Relaxed surfaces of ZrCu6Ga6 (Immm)

Miller indices refer to the conventional cell with roughly a = 5.2 Å, b = 8.4 Å, c = 8.6 Å. A slab's termination, or an adsorbate's site, needn't be the most stable one. Unless it was free, the lattice is the bulk crystal's, which may come from another functional.

A (101) slab (18 Cu, 18 Ga and 3 Zr atoms), relaxed in r2SCAN with the first 13 atoms held:
39
Lattice="6.4677 0 0 -1.1615 6.3625 0 0 0 26.7344" pbc="T T F"
Ga 4.484 1.654 11.89
Ga 0.753 4.766 11.955
Cu 2.219 0.846 12.65
Cu 0.271 2.388 12.65
Cu 4.872 4.028 12.65
Cu 3.005 5.667 12.65
Ga 2.523 3.289 13.344
Ga 6.422 0.038 13.409
Cu 1.204 1.693 14.844
Zr 4.438 1.693 14.844
Ga -0.196 3.892 14.844
Cu 3.857 4.874 14.844
Ga 1.442 5.856 14.844
Ga 6.455 0.011 7.574
Ga 2.633 3.198 7.867
Cu 2.22 0.805 8.313
Cu 0.363 2.352 8.321
Cu 4.913 4.034 8.313
Cu 3.058 5.583 8.321
Ga 4.555 1.595 8.762
Ga 0.722 4.791 8.807
Cu 3.201 0.028 10.451
Ga 1.801 2.224 10.512
Cu 5.853 3.208 10.451
Ga 3.441 4.191 10.512
Zr 6.464 0.003 10.561
Ga 2.373 3.415 16.164
Ga 6.364 0.086 16.439
Cu 2.214 1.034 17.012
Cu 0.214 2.54 17.001
Cu 4.686 3.999 17.012
Cu 2.846 5.695 17.001
Ga 4.531 1.615 17.972
Ga 0.41 5.052 17.988
Zr 2.462 3.34 18.942
Cu 3.071 0.147 19.213
Cu 5.713 3.315 19.213
Ga 0.677 1.169 19.308
Ga 4.278 5.487 19.308

A (101) slab (18 Cu, 18 Ga and 3 Zr atoms), relaxed in r2SCAN with the first 15 atoms held:
39
Lattice="6.4677 0 0 -1.1615 6.3625 0 0 0 28.1043" pbc="T T F"
Ga 4.484 1.654 11.824
Ga 0.753 4.766 11.89
Cu 2.219 0.846 12.584
Cu 0.271 2.388 12.584
Cu 4.872 4.028 12.584
Cu 3.005 5.667 12.584
Ga 6.422 0.038 13.344
Ga 2.523 3.289 13.278
Cu 1.204 1.693 14.779
Zr 4.438 1.693 14.779
Ga -0.196 3.892 14.779
Cu 3.857 4.874 14.779
Ga 1.442 5.856 14.779
Ga 2.454 3.347 16.214
Ga 6.352 0.096 16.28
Ga 2.637 3.195 7.794
Cu 2.24 0.835 8.36
Cu 0.401 2.373 8.367
Cu 4.887 4.008 8.36
Cu 3.044 5.541 8.367
Ga 4.64 1.524 8.572
Ga 0.668 4.837 8.68
Zr 0 0 10.328
Cu 3.201 0.019 10.431
Cu 5.862 3.21 10.431
Ga 1.815 2.224 10.472
Ga 3.444 4.177 10.472
Cu 2.185 1.012 16.979
Cu 0.188 2.502 16.953
Cu 4.703 4.031 16.979
Cu 2.879 5.728 16.953
Ga 0.484 4.99 17.553
Ga 4.442 1.689 17.882
Zr 2.309 3.468 19.027
Cu 3.1 0.154 19.193
Cu 5.711 3.285 19.193
Ga 0.686 1.174 19.255
Ga 4.275 5.477 19.255
Ga 0.293 5.149 20.27

A (010) slab (18 Cu, 18 Ga and 3 Zr atoms), relaxed in r2SCAN with the first 13 atoms held:
39
Lattice="5.1243 0 0 0 8.5104 0 0 0 26.1488" pbc="T T F"
Ga 2.562 4.255 11.642
Cu 2.562 0 12.371
Cu 1.281 2.128 12.435
Cu 3.843 2.128 12.435
Cu 1.281 6.383 12.435
Cu 3.843 6.383 12.435
Cu 0 4.255 12.499
Ga 0 0 13.228
Ga 2.562 1.346 14.506
Ga 0 2.783 14.506
Zr 2.562 4.255 14.506
Ga 0 5.728 14.506
Ga 2.562 7.165 14.506
Ga 0 0 7.638
Ga 2.562 4.255 8.016
Cu 0 4.255 8.214
Cu 1.26 2.101 8.297
Cu 3.864 2.101 8.297
Cu 1.26 6.409 8.297
Cu 3.864 6.409 8.297
Cu 2.562 0 8.384
Ga 2.562 1.548 10.347
Ga 0 2.921 10.334
Ga 0 5.589 10.334
Ga 2.562 6.962 10.347
Zr 0 0 10.504
Ga 0 0 15.739
Cu 0 4.255 16.512
Cu 1.279 2.14 16.609
Cu 3.845 2.14 16.609
Cu 1.279 6.371 16.609
Cu 3.845 6.371 16.609
Cu 2.562 0 16.653
Ga 2.562 4.255 17.369
Zr 0 0 18.475
Ga 2.562 1.465 18.744
Ga 2.562 7.046 18.744
Ga 0 2.935 18.809
Ga 0 5.576 18.809

A (001) slab (18 Cu, 18 Ga and 3 Zr atoms), relaxed in r2SCAN with the first 13 atoms held:
39
Lattice="5.1243 0 0 0 8.2847 0 0 0 26.42" pbc="T T F"
Ga 2.562 1.278 11.755
Cu 0 2.135 11.755
Zr 2.562 4.142 11.755
Cu 0 6.15 11.755
Ga 2.562 7.006 11.755
Ga 0 0 13.101
Ga 0 4.142 13.228
Cu 1.281 2.071 13.883
Cu 3.843 2.071 13.883
Cu 1.281 6.214 13.883
Cu 3.843 6.214 13.883
Ga 2.562 0 14.538
Ga 2.562 4.142 14.665
Ga 0 2.85 7.348
Ga 0 5.434 7.348
Cu 2.562 1.897 7.472
Cu 2.562 6.388 7.472
Zr 0 0 7.709
Ga 2.562 4.142 8.634
Ga 2.562 0 8.993
Cu 1.284 2.1 9.617
Cu 3.84 2.1 9.617
Cu 1.284 6.185 9.617
Cu 3.84 6.185 9.617
Ga 0 4.142 10.175
Ga 0 0 10.459
Zr 0 0 15.877
Cu 2.562 2.02 16.042
Ga 0 2.864 15.969
Ga 0 5.421 15.969
Cu 2.562 6.264 16.042
Ga 2.562 0 17.617
Ga 2.562 4.142 17.747
Cu 1.233 2.025 18.123
Cu 3.891 2.025 18.123
Cu 1.233 6.26 18.123
Cu 3.891 6.26 18.123
Ga 0 4.142 18.538
Ga 0 0 18.852

A (110) slab (18 Cu, 18 Ga and 3 Zr atoms), relaxed in r2SCAN with the first 15 atoms held:
39
Lattice="6.4677 0 0 0.8685 6.4091 0 0 0 27.6905" pbc="T T F"
Cu 5.035 4.399 11.474
Ga 1.834 1.603 11.858
Ga 4.484 0.222 12.53
Cu 5.887 2.318 12.53
Ga 0.822 4.413 12.53
Cu 3.087 5.522 12.53
Ga 3.472 3.033 13.203
Cu 0.271 0.237 13.586
Ga 2.523 0.418 14.709
Cu 4.872 1.431 14.709
Ga 0.753 2.445 14.709
Cu 2.072 4.636 14.709
Zr 5.306 4.636 14.709
Cu 3.005 2.626 15.833
Ga 7.141 6.238 16.216
Ga 3.669 3.205 7.774
Ga 6.244 2.18 8.118
Ga 2.999 5.895 8.118
Cu 4.261 0.813 8.281
Cu 1.378 4.114 8.281
Ga 5.513 4.816 8.761
Cu 2.081 1.818 9.117
Zr 0.023 0.02 10.23
Ga 4.506 2.175 10.399
Cu 6.891 3.182 10.397
Ga 2.761 4.173 10.399
Cu 4.078 6.401 10.397
Cu 3.891 0.533 16.862
Ga 5.297 2.608 16.906
Cu 1.05 3.785 16.862
Ga 3.296 4.899 16.906
Ga 1.461 1.276 17.468
Cu 5.59 4.884 17.975
Zr 3.25 2.839 18.887
Cu 6.499 2.872 19.05
Cu 3.719 6.054 19.05
Ga 5.086 0.684 19.298
Ga 1.361 4.948 19.298
Cu 0.993 0.868 19.859

A (100) slab (30 Cu, 30 Ga and 5 Zr atoms), relaxed in r2SCAN:
65
Lattice="8.2847 0 0 0 8.5104 0 0 0 27.8107" pbc="T T F"
Cu 2.218 2.366 7.856
Cu 6.067 6.144 7.856
Ga 4.246 1.324 8.546
Ga 4.039 7.187 8.546
Ga 0.008 1.583 8.7
Ga 6.999 4.111 8.679
Ga 1.286 4.399 8.679
Ga 8.277 6.928 8.7
Cu 1.955 0.038 8.864
Cu 6.33 8.472 8.864
Zr 4.142 4.255 8.965
Cu 6.187 2.134 9.949
Cu 2.098 6.377 9.949
Cu 2.02 2.053 10.258
Cu 6.265 6.457 10.258
Zr 0 0 11.344
Ga 5.431 0.029 11.34
Ga 4.146 2.629 11.33
Ga 8.257 2.932 11.266
Cu 6.081 4.243 11.318
Cu 2.204 4.267 11.318
Ga 0.028 5.578 11.266
Ga 4.139 5.882 11.33
Ga 2.854 8.482 11.34
Cu 6.234 2.115 12.595
Cu 2.05 6.395 12.595
Cu 2.084 2.18 12.709
Cu 6.201 6.331 12.709
Cu 1.967 0 13.905
Cu 6.317 0 13.905
Ga 4.142 1.332 13.905
Ga 0 1.547 13.905
Ga 1.277 4.255 13.905
Zr 4.142 4.255 13.905
Ga 7.008 4.255 13.905
Ga 0 6.963 13.905
Ga 4.142 7.179 13.905
Cu 6.201 2.18 15.101
Cu 2.084 6.331 15.101
Cu 2.05 2.115 15.215
Cu 6.234 6.395 15.215
Zr 0 0 16.467
Ga 2.854 0.029 16.47
Ga 4.139 2.629 16.48
Ga 0.028 2.932 16.545
Cu 2.204 4.243 16.493
Cu 6.081 4.267 16.493
Ga 8.257 5.578 16.545
Ga 4.146 5.882 16.48
Ga 5.431 8.482 16.47
Cu 6.265 2.053 17.553
Cu 2.02 6.457 17.553
Cu 2.098 2.134 17.862
Cu 6.187 6.377 17.862
Zr 4.142 4.255 18.846
Cu 6.33 0.038 18.946
Cu 1.955 8.472 18.946
Ga 8.277 1.583 19.111
Ga 1.286 4.111 19.132
Ga 6.999 4.399 19.132
Ga 0.008 6.928 19.111
Ga 4.039 1.324 19.264
Ga 4.246 7.187 19.264
Cu 6.067 2.366 19.955
Cu 2.218 6.144 19.955

A (031) slab (24 Cu, 24 Ga and 4 Zr atoms), relaxed in r2SCAN:
52
Lattice="5.1243 0 0 2.5621 13.4209 0 0 0 25.507" pbc="T T F"
Ga 5.071 7.938 8.016
Cu 2.531 2.016 8.238
Ga 2.535 9.007 8.269
Ga 5.095 2.083 8.397
Ga 2.533 6.265 8.737
Ga 2.664 11.534 8.793
Cu 1.284 4.087 8.867
Cu 3.739 4.063 8.925
Ga 6.194 13.388 8.943
Zr 5.175 10.599 8.972
Cu 1.286 0.178 9.371
Cu 5.075 5.99 9.488
Cu 3.799 7.937 10.277
Cu 6.362 7.92 10.269
Ga 2.409 2.616 10.574
Cu 2.5 9.963 10.711
Ga 5.066 3.979 11.019
Ga 5.032 0.918 11.29
Cu 3.794 11.987 11.303
Cu 6.359 12.032 11.281
Zr 2.506 5.372 11.557
Ga 5.078 9.757 11.577
Cu 2.476 0.604 11.976
Ga 5.075 6.64 11.981
Ga 2.51 8.071 12.429
Cu 3.763 2.661 12.706
Cu 1.2 2.665 12.802
Ga 2.511 10.676 13.078
Cu 5.039 4.722 13.529
Ga 5.078 12.108 13.526
Ga 5.078 8.991 13.929
Zr 7.635 13.375 13.95
Ga 2.471 4.409 14.217
Cu 6.357 6.715 14.226
Cu 3.792 6.759 14.204
Ga 2.505 1.346 14.488
Cu 2.499 8.784 14.795
Ga 4.965 2.713 14.935
Cu 3.799 10.811 15.229
Cu 6.362 10.826 15.24
Cu 5.076 12.757 16.019
Cu 3.853 5.146 16.133
Zr 5.18 8.148 16.534
Cu 3.847 1.239 16.641
Cu 1.177 1.263 16.579
Ga 1.072 5.361 16.575
Ga 2.669 7.212 16.711
Ga 2.536 12.482 16.769
Ga 2.534 3.243 17.107
Ga 2.537 9.738 17.237
Cu 5.096 3.31 17.27
Ga 5.069 10.808 17.49

A (103) slab (30 Cu, 30 Ga and 5 Zr atoms), relaxed in r2SCAN with the first 17 atoms held:
65
Lattice="8.2847 0 0 -4.1424 8.7857 0 0 0 27.4094" pbc="T T F"
Cu 2.007 2.242 12.464
Cu 6.277 2.242 12.464
Cu -2.071 6.634 12.464
Cu 2.071 6.634 12.464
Ga 4.142 1.59 13.641
Cu 2.071 0.09 13.705
Cu 6.214 0.09 13.705
Zr 0 4.483 13.705
Ga 2.864 4.483 13.705
Ga 5.421 4.483 13.705
Ga 0 7.438 13.657
Ga 0 1.528 13.752
Ga 4.142 7.376 13.768
Cu 2.071 2.332 14.946
Cu 6.214 2.332 14.946
Cu -2.007 6.725 14.946
Cu 2.007 6.725 14.946
Cu 2.133 2.436 7.711
Cu 6.152 2.436 7.711
Ga 0 1.389 8.444
Ga 4.142 1.356 8.502
Ga -1.265 4.514 8.597
Ga 1.265 4.514 8.597
Ga 4.142 7.24 8.68
Cu 1.998 0 8.796
Cu 6.287 0 8.796
Zr 4.142 4.294 8.89
Ga 0 7.484 8.901
Cu -2.126 6.54 9.848
Cu 2.126 6.54 9.848
Cu 2.062 2.111 10.06
Cu 6.223 2.111 10.06
Ga 0 2.992 11.039
Ga 0 5.848 11.112
Cu -2.076 4.409 11.174
Cu 2.076 4.409 11.174
Ga -1.285 8.742 11.215
Ga 1.285 8.742 11.215
Zr 0 0.021 11.282
Ga 4.142 2.841 11.264
Ga 4.142 5.86 11.279
Zr 4.142 0.169 16.144
Ga 4.142 6.082 16.087
Ga 1.276 0.152 16.191
Ga 7.009 0.152 16.191
Ga 4.142 3.134 16.157
Cu -2.053 4.572 16.254
Cu 2.053 4.572 16.254
Ga 0 6.012 16.319
Ga 0 3.107 16.372
Cu 2.138 2.307 17.337
Cu 6.146 2.307 17.337
Cu -2.096 6.782 17.538
Cu 2.096 6.782 17.538
Zr 4.142 4.674 18.514
Ga 4.142 7.694 18.549
Cu 2.133 0.232 18.623
Cu 6.152 0.232 18.623
Ga 0 1.672 18.85
Ga 4.142 1.666 18.829
Ga 0 7.469 18.77
Ga -1.288 4.849 18.903
Ga 1.288 4.849 18.903
Cu 2.143 2.736 19.666
Cu 6.142 2.736 19.666

A (112) slab (24 Cu, 24 Ga and 4 Zr atoms), relaxed in r2SCAN with the first 20 atoms held:
52
Lattice="6.4677 0 0 3.1915 9.174 0 0 0 27.0887" pbc="T T F"
Zr 0 0 11.507
Cu 3.234 0 11.507
Cu 1.596 4.587 11.507
Ga 1.984 2.14 11.976
Cu 6.197 3.147 12.292
Ga 3.944 4.271 12.47
Ga 5.026 7.243 12.56
Cu 4.249 1.794 13.03
Cu 2.611 6.381 13.03
Ga 6.663 5.519 13.499
Ga 7.745 8.49 13.589
Cu 2.301 0.44 13.767
Ga 6.514 1.448 14.083
Zr 2.03 3.587 14.552
Cu 5.264 3.587 14.552
Cu 3.626 8.174 14.552
Ga 4.014 5.727 15.021
Cu 8.227 6.734 15.337
Ga 5.974 7.858 15.515
Ga 3.864 1.656 15.605
Ga 3.863 1.743 7.81
Ga 5.765 3.565 7.846
Cu 1.582 2.613 7.884
Cu 4.488 5.588 8.478
Cu 6.087 1.05 8.577
Zr 7.584 5.582 8.667
Ga 3.137 7.682 8.71
Ga 1.907 0.474 9.136
Cu 7.434 8.734 9.219
Ga 3.062 3.776 9.498
Cu 5.447 7.385 9.92
Cu 7.06 2.781 10.057
Ga 4.625 1.944 10.484
Ga 5.696 4.911 10.572
Cu 3.467 6.094 10.723
Ga 7.675 7.064 11.045
Cu 1.468 0.805 16.063
Cu 6.25 5.354 16.097
Ga 8.664 9.072 16.459
Ga 6.564 2.902 16.62
Cu 4.251 3.962 16.739
Ga 2 5.106 17.23
Zr 4.023 7.207 17.507
Cu 2.491 2.491 17.614
Cu 7.107 7.124 17.681
Ga 2.723 0.033 18.302
Cu 0.534 1.049 18.343
Ga 5.669 5.236 18.702
Ga 4.81 2.243 18.785
Cu 8.249 8.955 18.828
Cu 3.41 4.341 19.004
Ga 7.342 3.388 19.257

A (013) slab (24 Cu, 24 Ga and 4 Zr atoms), relaxed in r2SCAN with the first 20 atoms held:
52
Lattice="5.1243 0 0 2.5621 13.1354 0 0 0 25.3725" pbc="T T F"
Ga 2.562 8.007 10.649
Cu 5.124 7.197 10.927
Ga 5.124 9.652 11.508
Ga 5.124 0.943 11.646
Zr 2.562 5.297 11.577
Cu 3.843 11.865 11.577
Cu 6.405 11.865 11.577
Cu 5.124 3.398 12.227
Ga 2.562 2.588 12.505
Cu 3.843 7.946 12.919
Cu 6.405 7.946 12.919
Ga 2.562 10.118 12.868
Ga 5.124 5.775 12.97
Ga 2.562 0.169 13.333
Cu 2.562 12.494 13.611
Ga 5.124 1.814 14.192
Cu 1.281 4.027 14.261
Cu 3.843 4.027 14.261
Ga 2.562 6.24 14.33
Zr 5.124 10.595 14.261
Cu 3.781 10.639 7.647
Cu 6.466 10.638 7.647
Ga 5.124 12.709 7.553
Ga 2.562 8.462 7.801
Cu 2.563 1.914 8.127
Ga 5.125 2.649 8.057
Ga 5.123 8.64 8.518
Ga 2.561 4.335 8.655
Cu 1.336 6.53 8.909
Cu 3.787 6.53 8.91
Zr 2.56 13.089 8.871
Cu 5.124 11.151 9.596
Ga 2.562 10.432 9.892
Ga 5.124 4.798 10.053
Ga 2.562 0.484 10.246
Cu 1.308 2.665 10.253
Cu 3.816 2.665 10.252
Cu 2.564 8.756 14.873
Ga 5.129 7.831 15.232
Cu 1.31 0.147 15.573
Cu 3.814 0.144 15.572
Ga 2.566 2.407 15.846
Ga 2.565 11.187 15.81
Ga 5.114 5.482 16.201
Cu 2.554 4.799 16.37
Zr 5.129 2.77 16.778
Cu 3.89 9.384 16.818
Cu 6.368 9.384 16.82
Ga 2.572 7.174 16.956
Ga 5.127 11.519 17.214
Cu 2.561 0.758 17.655
Ga 5.122 0.178 17.814
